Relaxed surfaces of Y3Ge6N11 (P4bm)

Miller indices refer to the conventional cell with roughly a = 10.4 Å, c = 5.2 Å. A slab's termination, or an adsorbate's site, needn't be the most stable one. Unless it was free, the lattice is the bulk crystal's, which may come from another functional.

A (110) slab (24 Ge, 44 N and 12 Y atoms), relaxed in RPBE with the first 48 atoms held:
80
Lattice="10.4233 0 0 0 14.796 0 0 0 22.698" pbc="T T F"
Y 0.104 0.217 6.826
Y 0.104 7.181 6.826
N 3.014 2.103 7.001
N 3.014 5.295 7.001
N 9.196 1.953 7.138
N 9.196 5.445 7.138
Y 4.314 3.699 7.518
N 0.882 9.495 7.49
N 0.882 12.699 7.49
Y 0.13 3.699 7.572
N 3.595 11.097 7.731
N 8.78 11.097 7.726
N 6.078 9.439 7.793
Ge 2.654 9.531 7.807
Ge 7.836 9.496 7.836
Ge 2.654 12.663 7.807
Ge 7.836 12.698 7.836
N 6.078 12.755 7.793
N 8.887 8.097 8.155
Ge 0.187 11.097 8.237
N 8.887 14.097 8.155
Ge 5.429 11.097 8.27
Ge 2.952 0.985 8.427
Ge 8.12 1.113 8.418
Ge 8.12 6.285 8.418
Ge 2.952 6.413 8.427
N 3.53 8.212 8.529
N 3.53 13.982 8.529
N 1.07 0.909 8.615
N 6.281 0.909 8.615
N 1.07 6.489 8.615
N 6.281 6.489 8.615
N 3.83 1.382 10.099
N 9.042 1.382 10.099
Ge 0.438 1.9 10.099
Ge 5.65 1.9 10.099
N 0.614 3.699 10.099
N 5.825 3.699 10.099
Ge 0.438 5.498 10.099
Ge 5.65 5.498 10.099
N 3.83 6.016 10.099
N 9.042 6.016 10.099
Y 5.186 8.369 10.099
Y 10.398 8.369 10.099
N 0.614 11.097 10.099
N 5.825 11.097 10.099
Y 5.186 13.825 10.099
Y 10.398 13.825 10.099
N 6.269 0.668 11.373
N 6.27 6.74 11.359
N 1.113 1.035 11.583
N 1.113 6.349 11.592
Ge 8.094 0.942 11.703
Ge 8.091 6.479 11.697
Ge 2.955 1.157 11.79
Ge 2.96 6.234 11.792
N 8.831 8.2 11.773
N 8.837 14.016 11.796
Ge 0.267 11.095 11.931
Ge 5.434 11.096 11.963
N 3.698 8.062 12.09
N 3.694 14.12 12.078
N 0.912 9.434 12.391
Ge 2.672 9.479 12.383
Ge 7.909 9.541 12.406
Ge 2.67 12.702 12.379
Ge 7.912 12.667 12.412
N 0.911 12.756 12.391
Y 9.287 3.728 12.499
N 3.609 11.092 12.497
N 8.855 11.103 12.468
Y 5.544 3.684 12.666
N 6.141 9.504 12.719
N 6.142 12.689 12.719
N 4.12 1.955 13.025
N 7.896 2.193 13.043
N 4.136 5.429 13.016
N 7.89 5.256 13.066
Y 5.406 0.222 13.342
Y 5.428 7.15 13.343

A (310) slab (48 Ge, 88 N and 24 Y atoms), relaxed in r2SCAN with the first 56 atoms held:
160
Lattice="5.1069 0 0 0 32.4479 0 0 0 28.1861" pbc="T T F"
N 3.71 0.653 11.865
Y 0.041 21.968 11.986
N 3.71 6.172 12.2
Y 0.041 16.662 12.293
Ge 0.407 6.542 12.385
N 1.037 19.614 12.447
Ge 2.875 19.575 12.517
N 3.619 3.424 12.748
N 3.619 27.675 12.917
N 1.037 1.722 13.004
Ge 2.875 1.795 13.036
Ge 2.875 11.223 12.997
N 1.037 11.19 13.071
N 3.619 30.573 13.076
N 0.69 8.112 13.17
N 0.69 24.336 13.17
N 1.037 5.033 13.269
Ge 2.875 5.001 13.342
Ge 2.875 14.429 13.304
N 1.037 14.502 13.336
N 3.619 18.099 13.264
N 3.619 20.997 13.423
N 3.619 12.8 13.592
Ge 2.875 29.097 13.823
N 1.037 29.058 13.892
Ge 0.407 9.682 13.955
Y 0.041 32.01 14.047
N 3.71 10.052 14.14
Y 0.041 26.704 14.354
N 3.71 15.571 14.475
N 3.619 1.2 14.613
N 1.037 17.124 14.647
Ge 2.875 17.193 14.686
Ge 0.407 23.551 14.74
Y 0.003 3.245 14.792
Ge 0.407 15.387 14.844
Y 0.003 19.469 14.792
Ge 2.875 21.744 14.898
N 1.037 21.814 14.938
N 3.619 5.289 14.971
N 3.71 23.366 15.109
Y 0.041 12.234 15.231
N 3.71 28.886 15.445
Y 0.041 6.928 15.538
Ge 0.407 29.255 15.629
N 1.037 9.88 15.692
Ge 2.875 9.84 15.762
N 3.619 26.137 15.993
Ge 2.875 1.488 16.242
N 3.619 17.941 16.162
N 1.037 24.435 16.248
N 1.037 1.456 16.315
N 3.619 20.838 16.32
Ge 2.875 24.508 16.28
N 0.69 14.602 16.415
N 0.69 30.825 16.415
N 3.603 29.061 7.705
N 3.606 2.462 7.789
Ge 0.447 10.392 7.894
N 1.034 4.205 8.134
Ge 2.973 8.506 8.165
Y 0.284 13.284 8.3
N 3.921 24.942 8.424
Y 4.868 30.624 8.396
Ge 0.095 2.694 8.533
Ge 2.74 3.835 8.497
N 4 15.543 8.48
N 3.368 22.001 8.487
Y 0.221 23.119 8.523
Y 4.656 27.212 8.519
Y 0.155 6.526 8.61
N 1.095 8.736 8.565
N 3.754 10.222 8.6
Ge 0.314 16.254 9.264
N 0.851 29.023 9.323
Ge 2.629 29.151 9.293
N 3.654 13.029 9.504
N 3.657 4.938 9.576
Ge 2.874 11.38 9.741
N 1.04 11.522 9.671
N 1.273 14.77 9.699
N 3.699 7.791 9.837
Ge 2.765 20.912 9.762
Ge 3.077 14.732 9.906
N 0.979 20.878 9.867
Ge 2.984 24.369 9.898
N 3.673 22.596 10.043
N 0.738 2.054 10.067
N 3.471 30.664 10.086
N 3.442 27.771 10.195
N 0.728 17.606 10.307
N 1.172 24.108 10.25
Ge 2.919 6.356 10.579
Y 0.064 9.351 10.65
N 1.087 6.278 10.672
Ge 0.386 19.36 10.691
N 3.677 19.745 10.833
Y 0.152 3.928 11.341
Ge 0.401 0.826 11.434
N 3.616 10.925 11.369
N 3.636 25.144 11.421
Y 5.098 12.872 11.637
N 3.668 14.987 11.64
Ge 0.382 25.152 11.573
Ge 2.807 26.802 11.592
Y 5.08 29.071 11.595
Ge 2.876 31.451 11.62
N 1.041 31.58 11.706
N 1.001 26.841 11.758
N 3.588 8.33 16.429
N 1.017 4.821 16.458
N 1.035 27.722 16.45
Ge 2.843 4.7 16.551
Ge 2.859 27.725 16.566
N 3.612 11.249 16.722
N 3.631 3.076 16.78
Ge 2.856 19.401 17.051
N 1.038 19.228 17.183
Ge 0.442 32.362 17.231
Y 0.112 22.465 17.336
N 3.691 0.377 17.536
Y 0.06 17.12 17.59
N 3.666 5.858 17.734
N 0.983 7.344 17.759
Ge 2.798 7.452 17.869
N 3.55 23.866 17.907
Y 0.059 9.527 17.951
N 0.966 12.051 18.012
Ge 0.343 13.8 17.961
Ge 0.369 5.589 18.128
Ge 2.825 12.033 18.142
Y 5.067 26.095 18.118
N 3.618 28.092 18.198
N 3.633 13.7 18.291
Y 0.067 2.49 18.442
N 3.746 19.109 18.703
N 3.471 1.01 18.839
Ge 0.417 19.684 18.949
Y 0.071 29.699 18.914
N 0.863 32.161 18.995
N 3.452 8.574 19.15
Ge 2.693 14.913 19.193
N 0.73 4.336 19.315
N 3.584 16.412 19.306
N 0.618 21.401 19.293
Ge 2.605 24.425 19.336
N 0.88 24.075 19.351
Ge 2.608 31.903 19.359
N 1.004 14.53 19.529
Ge 2.734 17.946 19.626
Ge 2.564 27.483 19.568
N 0.864 27.75 19.651
N 1.012 18.144 19.805
N 3.418 25.911 19.844
N 3.329 11.452 19.869
N 3.253 30.378 19.859
Ge 2.553 9.768 20.032
N 0.829 9.957 20.242
Y 0.375 12.022 20.302
Ge 0.105 22.759 20.439

A (100) slab (24 Ge, 44 N and 12 Y atoms), relaxed in r2SCAN with the first 48 atoms held:
80
Lattice="5.1069 0 0 0 10.2609 0 0 0 35.0485" pbc="T T F"
Y 0.041 3.258 11.701
N 3.619 9.445 11.711
Ge 2.875 0.82 11.953
N 1.037 0.879 12.007
N 1.037 6.01 12.78
Ge 2.875 5.951 12.834
N 3.619 4.314 13.076
Y 0.041 8.389 13.087
N 3.71 1.533 13.426
Ge 0.407 1.241 13.718
N 1.037 2.952 14.08
Ge 2.875 3.006 14.139
N 3.619 7.013 14.143
N 0.69 0 14.959
Y 0.003 5.13 14.959
N 3.619 3.248 15.775
N 1.037 7.309 15.838
Ge 2.875 7.255 15.779
Ge 0.407 9.02 16.2
N 3.71 8.728 16.492
Y 0.041 1.872 16.831
N 3.619 5.947 16.842
N 1.037 4.251 17.138
Ge 2.875 4.31 17.084
N 1.037 9.382 17.911
Ge 2.875 9.441 17.965
N 3.619 0.816 18.207
Y 0.041 7.003 18.217
N 3.71 3.597 18.556
Ge 0.407 3.889 18.848
N 1.037 2.179 19.21
Ge 2.875 2.125 19.269
N 3.619 8.378 19.273
Y 0.003 0 20.089
N 0.69 5.13 20.089
N 3.619 1.883 20.906
Ge 2.875 8.136 20.91
N 1.037 8.082 20.969
Ge 0.407 6.372 21.331
N 3.71 6.664 21.623
Y 0.041 3.258 21.962
N 3.619 9.445 21.972
Ge 2.875 0.82 22.214
N 1.037 0.879 22.268
N 1.037 6.01 23.041
Ge 2.875 5.951 23.095
N 3.619 4.314 23.337
Y 0.041 8.389 23.348
N 0.927 9.491 7.852
Ge 2.628 9.745 8.035
N 3.511 0.961 8.234
N 3.508 4.017 8.45
Y 0.379 7.481 8.354
Ge 0.109 3.969 8.801
N 3.515 8.333 8.874
Ge 2.815 2.441 9.081
N 1 2.515 9.392
N 0.802 5.478 9.519
Y 0 0.305 9.802
Ge 2.893 8.146 10.619
N 3.579 1.999 10.72
N 1.036 8.078 10.659
Ge 0.423 6.356 11.054
N 3.726 6.676 11.362
N 3.726 1.546 23.687
Ge 0.423 1.225 23.995
N 3.579 7.129 24.328
N 1.036 2.948 24.389
Ge 2.893 3.016 24.43
Y 0 5.435 25.247
N 0.802 0.347 25.53
N 1 7.646 25.656
Ge 2.815 7.572 25.968
N 3.515 3.202 26.175
Ge 0.109 9.099 26.248
N 3.508 9.148 26.599
Y 0.379 2.35 26.695
N 3.511 6.092 26.815
Ge 2.628 4.615 27.013
N 0.927 4.361 27.196
